Relaxed structures from a DFT study of Si substituting for Al at the Σ3 (111)[1-10] symmetric tilt grain boundary in CsCl-type RuAl

They can include metastable forms and reference structures, such as a clean host or a free molecule. Learned potentials proposed many of the starting structures, and made any amorphous part.

A bicrystal and its third vector (Al55Ru56Si), relaxed in r2SCAN:
112
Lattice="8.4373 0 0 4.2186 7.3069 0 0 -0.0001 24.9635" pbc="T T T"
Al 8.437 1.219 0
Al 6.329 4.872 0
Al 10.546 4.872 0
Ru 2.109 0.001 1.159
Ru 6.328 0.001 1.159
Ru 4.219 3.654 1.159
Ru 8.437 3.654 1.162
Al 2.109 2.437 1.959
Al 6.328 2.437 1.959
Al 4.219 6.09 1.962
Al 8.437 6.09 1.958
Ru 4.219 1.219 2.603
Ru 8.437 1.219 2.605
Ru 6.328 4.872 2.606
Ru 10.547 4.872 2.605
Al 2.108 0 3.753
Al 6.329 0 3.753
Al 4.219 3.656 3.753
Al 8.438 3.655 3.758
Ru 2.11 2.437 4.485
Ru 6.328 2.437 4.485
Ru 4.219 6.09 4.491
Ru 8.438 6.091 4.485
Al 4.219 1.219 5.352
Al 8.438 1.221 5.366
Al 6.33 4.872 5.366
Al 10.545 4.872 5.366
Ru 2.114 0.004 6.24
Ru 6.324 0.004 6.24
Ru 4.219 3.65 6.24
Ru 8.438 3.655 6.248
Al 2.11 2.437 7.116
Al 6.328 2.437 7.116
Al 4.219 6.091 7.118
Al 8.438 6.091 7.116
Ru 4.219 1.219 8.024
Ru 8.438 1.223 8.006
Ru 6.332 4.871 8.006
Ru 10.544 4.871 8.006
Al 4.219 3.683 8.715
Al 8.438 3.655 8.741
Al 6.304 7.294 8.715
Al 10.572 7.294 8.715
Ru 2.141 2.42 9.873
Ru 6.297 2.419 9.874
Ru 4.219 6.091 9.902
Ru 8.438 6.127 9.873
Si 4.219 1.219 10.414
Al 8.438 1.216 10.539
Al 6.326 4.875 10.538
Al 10.55 4.875 10.538
Ru 2.181 0.043 11.31
Ru 6.258 0.043 11.308
Ru 4.22 3.573 11.309
Ru 8.438 3.655 11.323
Al 2.081 2.454 12.503
Al 6.357 2.454 12.504
Al 4.219 6.091 12.476
Al 8.438 6.058 12.503
Ru 2.111 0.003 13.631
Ru 6.326 0.003 13.63
Ru 4.218 3.654 13.63
Ru 8.437 3.655 13.66
Al 4.219 1.22 14.439
Al 8.436 1.214 14.446
Al 6.323 4.875 14.445
Al 10.551 4.876 14.445
Ru 2.109 2.437 15.099
Ru 6.328 2.438 15.1
Ru 4.219 6.091 15.093
Ru 8.436 6.091 15.099
Al 2.108 0.001 16.23
Al 6.329 0.001 16.229
Al 4.218 3.656 16.23
Al 8.437 3.655 16.241
Ru 4.219 1.219 16.968
Ru 8.437 1.219 16.973
Ru 6.327 4.873 16.972
Ru 10.547 4.873 16.972
Al 2.11 2.437 17.846
Al 6.327 2.437 17.846
Al 4.218 6.09 17.844
Al 8.437 6.091 17.846
Ru 2.109 0.001 18.722
Ru 6.328 0.001 18.721
Ru 4.218 3.655 18.721
Ru 8.437 3.655 18.725
Al 4.219 1.219 19.6
Al 8.437 1.219 19.603
Al 6.328 4.873 19.603
Al 10.546 4.873 19.603
Ru 2.109 2.437 20.477
Ru 6.327 2.437 20.478
Ru 4.218 6.09 20.476
Ru 8.437 6.09 20.477
Al 2.109 0.001 21.209
Al 6.328 0.001 21.209
Al 4.218 3.655 21.209
Al 8.437 3.655 21.212
Ru 4.219 1.219 22.356
Ru 8.437 1.218 22.357
Ru 6.328 4.872 22.356
Ru 10.547 4.872 22.357
Al 2.109 2.437 23.005
Al 6.328 2.437 23.005
Al 4.219 6.09 23.004
Al 8.437 6.09 23.005
Ru 2.109 0.001 23.803
Ru 6.328 0.001 23.803
Ru 4.219 3.654 23.803
Ru 8.437 3.654 23.806
Al 4.219 1.219 24.961

A bicrystal and its third vector (Al27Ru28Si), relaxed in r2SCAN:
56
Lattice="4.2186 0 -0.0002 0 7.3069 -0.0004 -0.0011 -0.0015 24.9572" pbc="T T T"
Al 2.11 4.874 -0.003
Ru 2.111 0.003 1.154
Ru 0.001 3.656 1.158
Al 2.111 2.438 1.953
Al 0.002 6.092 1.956
Ru 0.002 1.221 2.599
Ru 2.111 4.875 2.599
Al 2.111 0.001 3.747
Al 0.002 3.658 3.753
Ru 2.111 2.438 4.479
Ru 0.002 6.091 4.484
Al 0.002 1.222 5.35
Al 2.111 4.872 5.364
Ru 2.111 0.008 6.236
Ru 0.002 3.651 6.244
Al 2.111 2.437 7.109
Al 0.002 6.091 7.109
Ru 0.002 1.223 8.032
Ru 2.111 4.872 8.013
Al 0.002 3.684 8.72
Al 2.111 7.282 8.696
Ru 2.111 2.401 9.866
Ru 0.002 6.13 9.908
Si 0.002 1.219 10.426
Al 2.111 4.869 10.548
Ru 2.111 0.072 11.291
Ru 0.001 3.567 11.3
Al 2.108 2.461 12.522
Al 0 6.058 12.496
Ru 2.107 -0.001 13.615
Ru 4.216 3.652 13.636
Al 4.216 1.214 14.437
Al 2.107 4.873 14.442
Ru 2.106 2.433 15.107
Ru 4.215 6.089 15.098
Al 2.106 -0.002 16.218
Al 4.215 3.653 16.224
Ru 4.215 1.217 16.966
Ru 2.106 4.871 16.969
Al 2.106 2.434 17.841
Al 4.215 6.089 17.837
Ru 2.106 -0.001 18.713
Ru 4.215 3.654 18.716
Al 4.215 1.218 19.596
Al 2.106 4.871 19.598
Ru 2.106 2.435 20.471
Ru 4.215 6.089 20.469
Al 2.106 0 21.201
Al 4.215 3.653 21.204
Ru 4.215 1.217 22.35
Ru 2.106 4.872 22.348
Al 2.106 2.437 23
Al 4.216 6.088 22.998
Ru 2.107 0 23.793
Ru 4.216 3.653 23.797
Al -0.001 1.22 24.954

A bicrystal and its third vector (Al13Ru14Si), relaxed in r2SCAN:
28
Lattice="4.2186 0 -0.0001 2.1093 3.6535 -0.0001 -0.0003 -0.0002 24.9636" pbc="T T T"
Ru 2.107 0.003 1.152
Al 2.107 2.439 1.953
Ru 4.216 1.221 2.592
Al 2.107 0.003 3.75
Ru 2.107 2.439 4.479
Al 4.216 1.221 5.352
Ru 2.107 0.003 6.244
Al 2.107 2.438 7.1
Ru 4.216 1.22 8.058
Al 2.107 0.002 8.69
Ru 2.107 2.438 9.917
Si 4.217 1.22 10.454
Ru 2.107 0.003 11.269
Al 2.108 2.439 12.548
Ru 2.108 0.003 13.613
Al 4.218 1.221 14.447
Ru 2.109 2.439 15.133
Al 2.109 0.004 16.211
Ru 4.218 1.222 16.98
Al 2.109 2.44 17.842
Ru 2.109 0.004 18.715
Al 4.218 1.222 19.602
Ru 2.109 2.44 20.472
Al 2.109 0.005 21.204
Ru 4.218 1.223 22.351
Al 2.109 2.44 23.002
Ru 2.108 0.005 23.798
Al 4.217 1.222 24.956
